Relaxed structures from a DFT study of C on N's site at the intrinsic stacking fault on (111) in AlN (F-43m)

They can include metastable forms, forms that only their symmetry keeps from distorting, and reference structures, such as a clean host or a free molecule. Many lattices were held, and may come from another functional. Learned potentials proposed many of the starting structures, and made any amorphous part.

A periodic cell with the fault and a point defect at one site (132 Al, 1 C and 131 N atoms, charge -1), relaxed in r2SCAN:
264
Lattice="9.2651 -5.3492 0 0 10.6984 0 0 0 27.6933" pbc="T T T"
Al 4.633 -2.675 0.013
Al 7.723 -2.676 0.015
Al 0 0 0.015
Al 3.088 0 0.015
Al 6.177 -0.001 0.013
Al 1.544 2.674 0.015
Al 4.631 2.673 0.015
Al 7.72 2.674 0.013
Al 0 5.349 0.013
Al 3.088 5.349 0.013
Al 6.176 5.348 0.013
Al 1.544 8.025 0.015
N 4.633 -2.675 1.912
N 7.722 -2.675 1.914
N 0 -0.001 1.914
N 3.088 -0.001 1.914
N 6.177 -0.001 1.913
N 1.544 2.674 1.914
N 4.632 2.674 1.914
N 7.72 2.674 1.912
N 0 5.349 1.913
N 3.088 5.349 1.913
N 6.176 5.349 1.912
N 1.544 8.024 1.914
Al 6.177 -3.567 2.535
Al 1.544 -0.892 2.536
Al 4.633 -0.892 2.534
Al 7.721 -0.892 2.535
Al 0 1.782 2.536
Al 3.088 1.782 2.535
Al 6.176 1.782 2.535
Al 1.544 4.457 2.535
Al 4.632 4.457 2.534
Al 7.721 4.457 2.535
Al 0 7.132 2.535
Al 3.089 7.132 2.535
N 6.177 -3.566 4.43
N 1.544 -0.892 4.431
N 4.633 -0.892 4.43
N 7.721 -0.892 4.431
N 0 1.783 4.431
N 3.088 1.783 4.431
N 6.177 1.783 4.43
N 1.544 4.458 4.431
N 4.632 4.458 4.43
N 7.721 4.457 4.431
N 0 7.132 4.43
N 3.089 7.132 4.43
Al 7.721 -4.458 5.056
Al 3.089 -1.783 5.056
Al 6.177 -1.783 5.056
Al 1.544 0.891 5.056
Al 4.632 0.891 5.056
Al 7.721 0.891 5.056
Al 0 3.566 5.056
Al 3.088 3.566 5.056
Al 6.176 3.566 5.056
Al 1.544 6.241 5.056
Al 4.633 6.24 5.056
Al 0 8.915 5.056
N 7.721 -4.458 6.948
N 3.089 -1.784 6.948
N 6.177 -1.783 6.948
N 1.544 0.891 6.948
N 4.633 0.891 6.948
N 7.721 0.891 6.948
N 0 3.566 6.948
N 3.088 3.566 6.948
N 6.177 3.566 6.948
N 1.544 6.24 6.949
N 4.633 6.241 6.948
N 0 8.915 6.948
Al 4.633 -2.675 7.577
Al 7.721 -2.675 7.577
Al 0 0 7.576
Al 3.088 0 7.576
Al 6.177 0 7.577
Al 1.544 2.674 7.576
Al 4.633 2.674 7.577
Al 7.721 2.674 7.577
Al 0 5.349 7.577
Al 3.089 5.349 7.577
Al 6.177 5.349 7.577
Al 1.544 8.023 7.577
N 4.632 -2.675 9.466
N 7.721 -2.674 9.466
N 0 0 9.465
N 3.088 -0.001 9.465
N 6.177 0 9.466
N 1.544 2.675 9.466
N 4.633 2.675 9.466
N 7.721 2.674 9.466
N 0 5.349 9.466
N 3.089 5.349 9.466
N 6.177 5.349 9.466
N 1.544 8.023 9.466
Al 6.176 -3.566 10.099
Al 1.544 -0.892 10.098
Al 4.633 -0.892 10.098
Al 7.72 -0.891 10.1
Al 0 1.783 10.098
Al 3.088 1.783 10.098
Al 6.177 1.783 10.1
Al 1.544 4.458 10.098
Al 4.633 4.458 10.099
Al 7.721 4.457 10.098
Al 0 7.132 10.099
Al 3.089 7.132 10.1
N 6.176 -3.566 11.986
N 4.634 -0.893 11.984
N 7.72 -0.891 11.986
N -0.001 1.783 11.984
N 3.089 1.783 11.984
N 6.177 1.783 11.986
N 1.544 4.459 11.984
N 4.633 4.458 11.986
N 7.72 4.457 11.984
N 0 7.131 11.986
N 3.089 7.131 11.986
N 1.544 9.806 11.984
Al 3.09 -1.784 12.621
Al 6.177 -1.783 12.625
Al 1.544 0.891 12.62
Al 4.633 0.89 12.621
Al 7.721 0.891 12.625
Al 0 3.567 12.621
Al 3.088 3.567 12.621
Al 6.176 3.566 12.624
Al 9.264 3.565 12.621
Al 1.544 6.241 12.625
Al 4.633 6.24 12.625
Al 7.72 6.239 12.621
N 3.092 -1.785 14.493
N 6.178 -1.784 14.501
N 1.544 0.891 14.491
N 4.636 0.889 14.493
N 7.721 0.891 14.501
N 0.001 3.57 14.493
N 3.088 3.57 14.493
N 6.176 3.565 14.501
N 9.261 3.564 14.493
N 1.544 6.242 14.501
N 4.633 6.24 14.501
N 7.718 6.238 14.493
Al 6.178 -3.568 15.132
Al 9.262 -3.565 15.121
Al 4.632 -0.891 15.131
Al 7.723 -0.893 15.132
Al 3.091 1.784 15.121
Al 6.175 1.781 15.132
Al 1.544 4.457 15.131
Al 4.631 4.457 15.132
Al 7.722 4.458 15.131
Al 0 7.134 15.132
Al 3.089 7.134 15.132
Al 1.544 9.804 15.121
N 9.25 -3.557 16.979
N 4.633 -0.892 17.008
N 7.721 -0.891 17.008
N 3.103 1.792 16.98
N 6.178 1.782 17.008
N 9.264 1.782 17.008
N 1.544 4.458 17.009
N 4.633 4.459 17.008
N 7.721 4.457 17.008
N 3.089 7.131 17.008
N 6.176 7.131 17.008
N 1.544 9.789 16.979
Al 7.729 -4.456 17.64
Al 3.083 -1.777 17.64
Al 6.177 -1.784 17.635
Al 1.544 0.891 17.639
Al 4.624 0.893 17.64
Al 7.721 0.891 17.636
Al 0.002 3.558 17.64
Al 3.086 3.558 17.641
Al 6.176 3.565 17.635
Al 1.544 6.241 17.635
Al 4.633 6.24 17.636
Al 0.006 8.921 17.641
N 6.185 -1.788 19.526
N 9.253 -1.751 19.529
C 1.544 0.891 19.533
N 4.668 0.885 19.529
N 7.721 0.891 19.526
N 9.243 3.539 19.529
N 3.101 3.599 19.529
N 6.169 3.561 19.526
N 1.544 6.25 19.526
N 4.633 6.24 19.526
N 7.686 6.234 19.529
N 3.111 8.888 19.529
Al 7.734 -2.683 20.146
Al 4.62 2.666 20.146
Al 1.544 8.039 20.146
Al 4.643 -2.681 20.151
Al 3.09 -0.001 20.154
Al 6.187 -0.007 20.151
Al 1.544 2.675 20.154
Al 7.711 2.669 20.151
Al 6.167 5.342 20.151
Al 0.001 5.361 20.151
Al 3.088 5.361 20.151
Al -0.001 10.698 20.154
N 7.725 -2.678 22.049
N 4.628 2.671 22.049
N 1.544 8.028 22.049
N 4.642 -2.679 22.053
N 3.111 -0.014 22.082
N 6.185 -0.007 22.053
N 1.544 2.7 22.082
N 7.711 2.67 22.053
N 6.168 5.342 22.053
N 9.243 5.336 22.082
N 0.001 5.359 22.053
N 3.087 5.359 22.053
Al 1.544 -0.883 22.663
Al 4.642 -0.898 22.678
Al 7.729 -0.895 22.667
Al 0.008 1.778 22.663
Al 3.08 1.778 22.663
Al 6.17 1.777 22.667
Al 9.264 1.791 22.667
Al 1.544 4.468 22.678
Al 4.624 4.454 22.667
Al 7.712 4.452 22.678
Al 3.089 7.14 22.667
Al 6.183 7.126 22.667
N 1.544 -0.892 24.575
N 4.641 -0.897 24.581
N 7.725 -0.893 24.571
N 0 1.782 24.575
N 3.089 1.783 24.575
N 6.174 1.78 24.571
N 1.544 4.466 24.581
N 4.629 4.456 24.571
N 7.713 4.452 24.581
N -0.001 7.135 24.571
N 3.089 7.135 24.571
N 6.179 7.129 24.571
Al 3.089 -1.781 25.188
Al 6.182 -1.787 25.191
Al 1.544 0.891 25.188
Al 4.631 0.889 25.188
Al 7.721 0.891 25.186
Al 0.003 3.565 25.188
Al 3.085 3.565 25.189
Al 6.171 3.562 25.19
Al 1.544 6.246 25.19
Al 4.633 6.24 25.186
Al 7.723 6.238 25.188
Al -0.001 8.918 25.189
N 3.089 -1.783 27.091
N 6.179 -1.785 27.091
N 1.544 0.891 27.091
N 4.633 0.89 27.09
N 7.721 0.891 27.088
N 0.001 3.566 27.091
N 3.088 3.566 27.091
N 6.174 3.564 27.091
N 1.544 6.243 27.091
N 4.633 6.24 27.087
N 7.721 6.239 27.091
N -0.001 8.915 27.091

A periodic cell with the fault and a point defect at one site (132 Al, 1 C and 131 N atoms, charge -1), relaxed in r2SCAN:
264
Lattice="9.2651 -5.3492 0 0 10.6984 0 0 0 27.6933" pbc="T T T"
Al 4.644 -2.679 0.019
Al 7.735 -2.681 0.014
Al 0 0.001 0.02
Al 3.09 0.001 0.02
Al 6.187 -0.005 0.019
Al 1.545 2.676 0.02
Al 4.62 2.668 0.014
Al 7.712 2.67 0.019
Al 6.168 5.344 0.019
Al 0.001 5.362 0.019
Al 3.089 5.362 0.019
Al 1.545 8.04 0.014
N 4.642 -2.677 1.922
N 7.726 -2.676 1.918
N 3.111 -0.011 1.948
N 6.185 -0.005 1.922
N 1.544 2.702 1.948
N 4.628 2.673 1.918
N 7.712 2.672 1.922
N 6.169 5.345 1.922
N 9.243 5.338 1.948
N 0.002 5.361 1.922
N 3.088 5.36 1.922
N 1.545 8.03 1.918
Al 6.184 -3.57 2.536
Al 1.544 -0.88 2.531
Al 4.641 -0.895 2.546
Al 7.729 -0.893 2.536
Al 0.009 1.78 2.531
Al 3.08 1.78 2.531
Al 6.171 1.779 2.536
Al 1.544 4.469 2.546
Al 4.625 4.456 2.536
Al 7.713 4.454 2.546
Al -0.001 7.142 2.535
Al 3.09 7.142 2.536
N 6.179 -3.567 4.44
N 1.544 -0.89 4.443
N 4.64 -0.895 4.449
N 7.724 -0.891 4.44
N 0 1.785 4.443
N 3.088 1.785 4.443
N 6.174 1.782 4.44
N 9.264 1.788 4.439
N 1.544 4.468 4.449
N 4.629 4.458 4.44
N 7.713 4.455 4.449
N 3.089 7.137 4.439
Al 7.723 -4.458 5.057
Al 3.089 -1.779 5.057
Al 6.182 -1.785 5.059
Al 1.544 0.893 5.056
Al 4.63 0.891 5.057
Al 7.721 0.893 5.054
Al 0.003 3.567 5.057
Al 3.085 3.567 5.057
Al 6.171 3.564 5.059
Al 9.264 3.571 5.057
Al 1.544 6.248 5.059
Al 4.632 6.242 5.054
N 7.72 -4.457 6.959
N 3.088 -1.782 6.959
N 6.178 -1.784 6.96
N 1.543 0.893 6.96
N 4.632 0.892 6.959
N 7.72 0.893 6.956
N 0 3.568 6.959
N 3.087 3.568 6.959
N 6.173 3.566 6.96
N 9.264 3.568 6.959
N 1.543 6.245 6.959
N 4.632 6.242 6.956
Al 4.632 -2.674 7.576
Al 7.722 -2.675 7.577
Al -0.001 0.001 7.577
Al 3.087 0.001 7.577
Al 6.176 0 7.576
Al 1.543 2.676 7.577
Al 4.63 2.675 7.578
Al 7.719 2.676 7.576
Al 6.176 5.35 7.576
Al -0.001 5.351 7.575
Al 3.087 5.351 7.576
Al 1.543 8.027 7.577
N 9.264 -5.349 9.476
N 4.632 -2.674 9.475
N 7.72 -2.674 9.477
N 3.087 0.001 9.476
N 6.176 0 9.475
N 9.264 0.001 9.475
N 1.543 2.675 9.476
N 4.631 2.675 9.477
N 7.719 2.675 9.475
N 6.175 5.349 9.475
N 3.087 5.35 9.475
N 1.543 8.025 9.476
Al 6.176 -3.566 10.098
Al 1.543 -0.891 10.099
Al 4.631 -0.891 10.098
Al 7.72 -0.891 10.098
Al -0.001 1.783 10.099
Al 3.087 1.783 10.099
Al 6.175 1.783 10.098
Al 9.264 1.784 10.098
Al 1.543 4.459 10.098
Al 4.631 4.458 10.098
Al 7.719 4.458 10.098
Al 3.087 7.133 10.098
N 6.176 -3.566 11.994
N 1.543 -0.891 11.995
N 4.632 -0.892 11.994
N 7.72 -0.891 11.994
N -0.001 1.783 11.995
N 3.087 1.783 11.995
N 6.176 1.783 11.994
N 9.264 1.783 11.994
N 1.543 4.458 11.994
N 4.631 4.458 11.994
N 7.72 4.458 11.994
N 3.087 7.132 11.994
Al 7.72 -4.458 12.62
Al 3.087 -1.783 12.62
Al 6.176 -1.783 12.62
Al 9.264 -1.783 12.62
Al 1.543 0.891 12.621
Al 4.632 0.891 12.62
Al 7.72 0.891 12.62
Al 3.087 3.566 12.62
Al 6.176 3.566 12.62
Al 9.264 3.566 12.62
Al 1.543 6.241 12.62
Al 4.632 6.241 12.62
N 7.72 -4.458 14.503
N 6.176 -1.784 14.503
N 1.544 0.891 14.503
N 4.632 0.891 14.503
N 7.72 0.891 14.503
N -0.001 3.566 14.503
N 3.088 3.566 14.503
N 6.176 3.565 14.503
N 1.544 6.24 14.503
N 4.632 6.24 14.503
N -0.001 8.914 14.503
N 3.088 8.914 14.503
Al 4.632 -0.892 15.123
Al 7.72 -0.892 15.123
Al -0.001 1.783 15.123
Al 3.088 1.783 15.123
Al 6.176 1.782 15.123
Al 1.544 4.457 15.123
Al 4.632 4.457 15.123
Al 7.72 4.457 15.123
Al -0.001 7.131 15.123
Al 3.088 7.131 15.123
Al 6.176 7.132 15.123
Al 1.544 9.806 15.123
N 4.632 -0.892 17.003
N 7.72 -0.892 17.004
N -0.001 1.782 17.003
N 3.088 1.782 17.003
N 6.177 1.782 17.004
N 1.544 4.456 17.003
N 4.633 4.457 17.004
N 7.721 4.457 17.003
N 0 7.13 17.004
N 3.088 7.13 17.004
N 6.176 7.132 17.004
N 1.544 9.805 17.003
Al 6.175 -1.783 17.627
Al 1.544 0.89 17.625
Al 4.633 0.891 17.626
Al 7.721 0.89 17.629
Al -0.001 3.565 17.626
Al 3.089 3.565 17.626
Al 6.178 3.566 17.627
Al 1.544 6.238 17.627
Al 4.632 6.24 17.629
Al 7.72 6.24 17.626
Al 0 8.914 17.626
Al 3.088 8.914 17.626
N 7.72 -4.458 19.512
N 6.174 -1.782 19.513
N 1.545 0.891 19.51
N 4.634 0.891 19.512
N 7.721 0.891 19.517
N -0.001 3.565 19.512
N 3.09 3.565 19.512
N 6.18 3.567 19.513
N 1.545 6.236 19.513
N 4.633 6.24 19.517
N 0.001 8.913 19.512
N 3.088 8.913 19.512
Al 7.719 -2.674 20.147
Al 3.089 -0.001 20.146
Al 1.545 2.674 20.146
Al 4.636 2.675 20.147
Al 1.545 8.02 20.147
Al 0 10.697 20.146
Al 4.632 -2.675 20.153
Al 6.176 0 20.153
Al 7.723 2.674 20.153
Al 0 5.347 20.153
Al 3.089 5.347 20.153
Al 6.178 5.349 20.153
N 4.632 -2.675 22.039
N 7.716 -2.671 22.028
N 3.09 -0.001 22.027
N 6.176 0.001 22.039
N 1.545 2.675 22.027
N 4.64 2.678 22.028
N 7.724 2.675 22.039
N 0.001 5.347 22.039
N 3.09 5.347 22.039
N 6.179 5.35 22.039
N 1.545 8.016 22.028
N 0 10.697 22.027
Al 6.178 -3.565 22.677
Al 9.262 -3.564 22.663
Al 4.63 -0.89 22.678
Al 7.721 -0.893 22.677
Al 3.093 1.785 22.662
Al 6.178 1.784 22.677
Al 1.545 4.453 22.678
Al 4.635 4.456 22.677
Al 7.725 4.459 22.678
Al 0.003 7.131 22.677
Al 3.088 7.131 22.677
Al 1.545 9.802 22.663
N 9.251 -3.557 24.529
N 3.105 1.792 24.529
N 1.545 9.789 24.529
N 6.176 -3.565 24.562
N 4.633 -0.891 24.564
N 7.72 -0.89 24.562
N 6.18 1.785 24.562
N 1.545 4.457 24.564
N 4.636 4.459 24.563
N 7.723 4.459 24.563
N 0.001 7.13 24.562
N 3.09 7.13 24.562
Al 7.73 -4.454 25.201
Al 3.083 -1.777 25.201
Al 6.177 -1.782 25.198
Al 1.545 0.892 25.196
Al 4.626 0.895 25.201
Al 7.722 0.892 25.198
Al 0.003 3.558 25.201
Al 3.088 3.558 25.201
Al 6.179 3.567 25.198
Al 1.545 6.24 25.198
Al 4.634 6.241 25.198
Al 0.008 8.921 25.201
N 6.185 -1.787 27.089
N 9.253 -1.749 27.09
C 1.545 0.893 27.089
N 4.668 0.887 27.09
N 7.722 0.892 27.089
N 9.244 3.54 27.09
N 3.102 3.6 27.09
N 6.17 3.563 27.089
N 4.634 6.242 27.089
N 7.687 6.236 27.09
N 1.545 6.251 27.089
N 3.111 8.889 27.09

A periodic cell with the fault and a point defect at one site (132 Al, 1 C and 131 N atoms, charge -1), relaxed in r2SCAN:
264
Lattice="9.2651 -5.3492 0 0 10.6984 0 0 0 27.6933" pbc="T T T"
Al 4.633 -2.674 0.026
Al 7.724 -2.683 0.029
Al 0.001 0 0.023
Al 3.082 0.003 0.029
Al 6.178 0 0.026
Al 1.544 2.666 0.029
Al 4.635 2.675 0.026
Al 7.729 2.68 0.029
Al 0.001 5.348 0.026
Al 3.09 5.35 0.026
Al 6.186 5.352 0.029
Al 1.539 8.03 0.029
N 4.641 -2.679 1.917
N 7.71 -2.642 1.918
C 0.002 0 1.916
N 3.125 -0.005 1.918
N 6.178 0 1.917
N 7.7 2.647 1.918
N 1.558 2.707 1.918
N 4.627 2.67 1.917
N 3.09 5.349 1.917
N 6.143 5.344 1.918
N 0.001 5.358 1.917
N 1.568 7.997 1.919
Al 6.191 -3.573 2.537
Al 1.546 -0.891 2.542
Al 4.644 -0.897 2.542
Al 7.723 -0.88 2.542
Al 0.001 1.783 2.542
Al 3.077 1.776 2.537
Al 6.168 1.778 2.542
Al 1.545 4.469 2.542
Al 4.624 4.452 2.542
Al 7.722 4.458 2.542
Al 0.001 7.147 2.537
Al 3.1 7.127 2.542
N 6.182 -3.569 4.44
N 4.642 -0.897 4.444
N 7.723 -0.882 4.444
N 3.085 1.781 4.44
N 6.169 1.779 4.444
N 1.544 4.468 4.444
N 4.626 4.452 4.444
N 0.001 7.138 4.44
N 3.099 7.128 4.444
N 1.567 -0.904 4.47
N 0.001 1.808 4.47
N 7.7 4.445 4.469
Al 7.731 -4.463 5.052
Al 3.098 -1.788 5.067
Al 6.186 -1.786 5.057
Al 1.537 0.887 5.052
Al 4.627 0.887 5.057
Al 7.721 0.9 5.057
Al 0.001 3.576 5.066
Al 3.082 3.563 5.057
Al 6.169 3.561 5.066
Al 1.546 6.249 5.057
Al 4.64 6.236 5.057
Al 0.001 8.925 5.052
N 7.722 -4.458 6.964
N 3.097 -1.788 6.97
N 6.181 -1.784 6.961
N 1.545 0.891 6.964
N 4.631 0.889 6.961
N 7.721 0.895 6.961
N 0.001 3.575 6.97
N 3.086 3.565 6.961
N 6.17 3.561 6.97
N 1.546 6.244 6.961
N 4.636 6.238 6.961
N 0.001 8.915 6.964
Al 4.638 -2.678 7.58
Al 7.725 -2.676 7.577
Al 0.001 0 7.577
Al 3.087 -0.002 7.577
Al 6.178 0 7.575
Al 1.542 2.673 7.577
Al 4.628 2.671 7.579
Al 7.721 2.677 7.577
Al 3.089 5.349 7.575
Al 6.18 5.347 7.577
Al 0.001 5.355 7.58
Al 1.546 8.027 7.578
N 4.635 -2.677 9.481
N 7.722 -2.675 9.481
N 0 0 9.481
N 3.089 -0.001 9.481
N 6.177 0 9.478
N 1.544 2.674 9.481
N 4.63 2.673 9.481
N 7.721 2.674 9.481
N 3.089 5.349 9.478
N 6.177 5.348 9.481
N 0 5.352 9.481
N 1.545 8.024 9.481
Al 6.179 -3.568 10.1
Al 1.544 -0.892 10.099
Al 4.633 -0.893 10.098
Al 7.721 -0.892 10.098
Al 0 1.782 10.099
Al 3.087 1.782 10.1
Al 6.176 1.783 10.098
Al 1.544 4.458 10.098
Al 4.632 4.457 10.098
Al 7.721 4.457 10.099
Al 0 7.134 10.1
Al 3.089 7.132 10.098
N 6.177 -3.567 11.999
N 1.544 -0.892 11.999
N 4.633 -0.892 11.998
N 7.721 -0.892 11.998
N 0 1.782 11.999
N 3.088 1.782 11.999
N 6.176 1.782 11.998
N 1.544 4.457 11.998
N 4.632 4.457 11.998
N 7.721 4.457 11.999
N 0 7.132 11.999
N 3.089 7.131 11.998
Al 7.721 -4.458 12.621
Al 3.089 -1.784 12.62
Al 6.177 -1.784 12.62
Al 1.544 0.891 12.621
Al 4.632 0.891 12.62
Al 7.721 0.891 12.62
Al 0 3.566 12.62
Al 3.088 3.565 12.62
Al 6.176 3.565 12.62
Al 1.544 6.24 12.62
Al 4.633 6.24 12.62
Al 0 8.915 12.621
N 7.721 -4.458 14.506
N 3.088 -1.784 14.506
N 6.177 -1.784 14.506
N 1.544 0.891 14.506
N 4.632 0.891 14.506
N 7.721 0.891 14.506
N 0 3.566 14.506
N 3.088 3.565 14.506
N 6.176 3.565 14.506
N 1.544 6.24 14.506
N 4.632 6.24 14.506
N 0 8.914 14.506
Al 6.176 -3.567 15.121
Al 1.544 -0.892 15.121
Al 4.632 -0.892 15.121
Al 7.721 -0.892 15.121
Al 0 1.782 15.121
Al 3.088 1.782 15.121
Al 6.177 1.782 15.121
Al 1.544 4.457 15.121
Al 4.632 4.457 15.121
Al 7.721 4.457 15.121
Al 0 7.131 15.121
Al 3.088 7.131 15.121
N 6.176 -3.567 17.005
N 1.544 -0.892 17.004
N 4.632 -0.892 17.005
N 7.721 -0.893 17.005
N 0 1.782 17.004
N 3.089 1.783 17.005
N 6.177 1.782 17.005
N 1.544 4.457 17.005
N 4.632 4.457 17.005
N 7.721 4.457 17.004
N 0 7.131 17.005
N 3.088 7.131 17.005
Al 7.72 -4.458 17.623
Al 3.088 -1.784 17.624
Al 6.176 -1.784 17.624
Al 1.544 0.891 17.623
Al 4.633 0.891 17.624
Al 7.721 0.89 17.624
Al 0 3.565 17.624
Al 3.089 3.566 17.624
Al 6.177 3.566 17.624
Al 1.544 6.24 17.624
Al 4.632 6.24 17.624
Al 0 8.914 17.623
N 7.721 -4.458 19.512
N 3.088 -1.783 19.513
N 6.176 -1.783 19.514
N 1.545 0.891 19.512
N 4.634 0.892 19.514
N 7.721 0.89 19.514
N 0 3.565 19.513
N 3.089 3.566 19.514
N 6.178 3.566 19.513
N 1.544 6.239 19.514
N 4.632 6.241 19.514
N 0 8.914 19.512
Al 4.631 -2.674 20.147
Al 7.721 -2.675 20.145
Al 0 0 20.144
Al 3.089 0 20.145
Al 6.177 0 20.148
Al 1.545 2.674 20.145
Al 4.634 2.675 20.146
Al 7.721 2.674 20.145
Al 0 5.347 20.146
Al 3.089 5.349 20.148
Al 6.176 5.349 20.145
Al 1.544 8.023 20.145
N 4.63 -2.673 22.033
N 7.72 -2.675 22.032
N 0.001 0 22.03
N 3.09 0.001 22.032
N 6.177 0 22.037
N 1.546 2.675 22.032
N 4.636 2.676 22.033
N 7.722 2.673 22.032
N 0 5.346 22.033
N 3.089 5.349 22.037
N 6.176 5.35 22.032
N 1.544 8.022 22.032
Al 6.175 -3.565 22.667
Al 1.545 -0.892 22.666
Al 4.632 -0.891 22.673
Al 7.721 -0.893 22.673
Al 0.001 1.783 22.666
Al 3.092 1.784 22.667
Al 6.178 1.783 22.673
Al 1.545 4.456 22.673
Al 4.634 4.458 22.673
Al 7.721 4.457 22.666
Al 0.001 7.129 22.667
Al 3.088 7.133 22.673
N 6.172 -3.563 24.548
N 1.546 -0.892 24.548
N 0.001 1.784 24.548
N 3.095 1.787 24.548
N 7.721 4.457 24.548
N 0.001 7.125 24.548
N 4.632 -0.89 24.559
N 7.722 -0.893 24.559
N 6.179 1.784 24.559
N 1.545 4.456 24.559
N 4.635 4.459 24.559
N 3.088 7.133 24.559
Al 7.718 -4.455 25.185
Al 3.086 -1.781 25.198
Al 6.176 -1.784 25.197
Al 1.549 0.894 25.185
Al 4.633 0.893 25.197
Al 7.724 0.891 25.197
Al 0.001 3.562 25.198
Al 3.091 3.565 25.197
Al 6.181 3.568 25.198
Al 1.544 6.24 25.197
Al 4.634 6.243 25.197
Al 0.001 8.911 25.185
N 7.706 -4.448 27.051
N 3.089 -1.782 27.084
N 6.176 -1.782 27.083
N 1.561 0.901 27.051
N 4.636 0.893 27.083
N 7.722 0.89 27.083
N 0.001 3.565 27.084
N 3.092 3.567 27.083
N 6.179 3.567 27.084
N 1.545 6.239 27.083
N 4.632 6.242 27.083
N 0.001 8.897 27.051
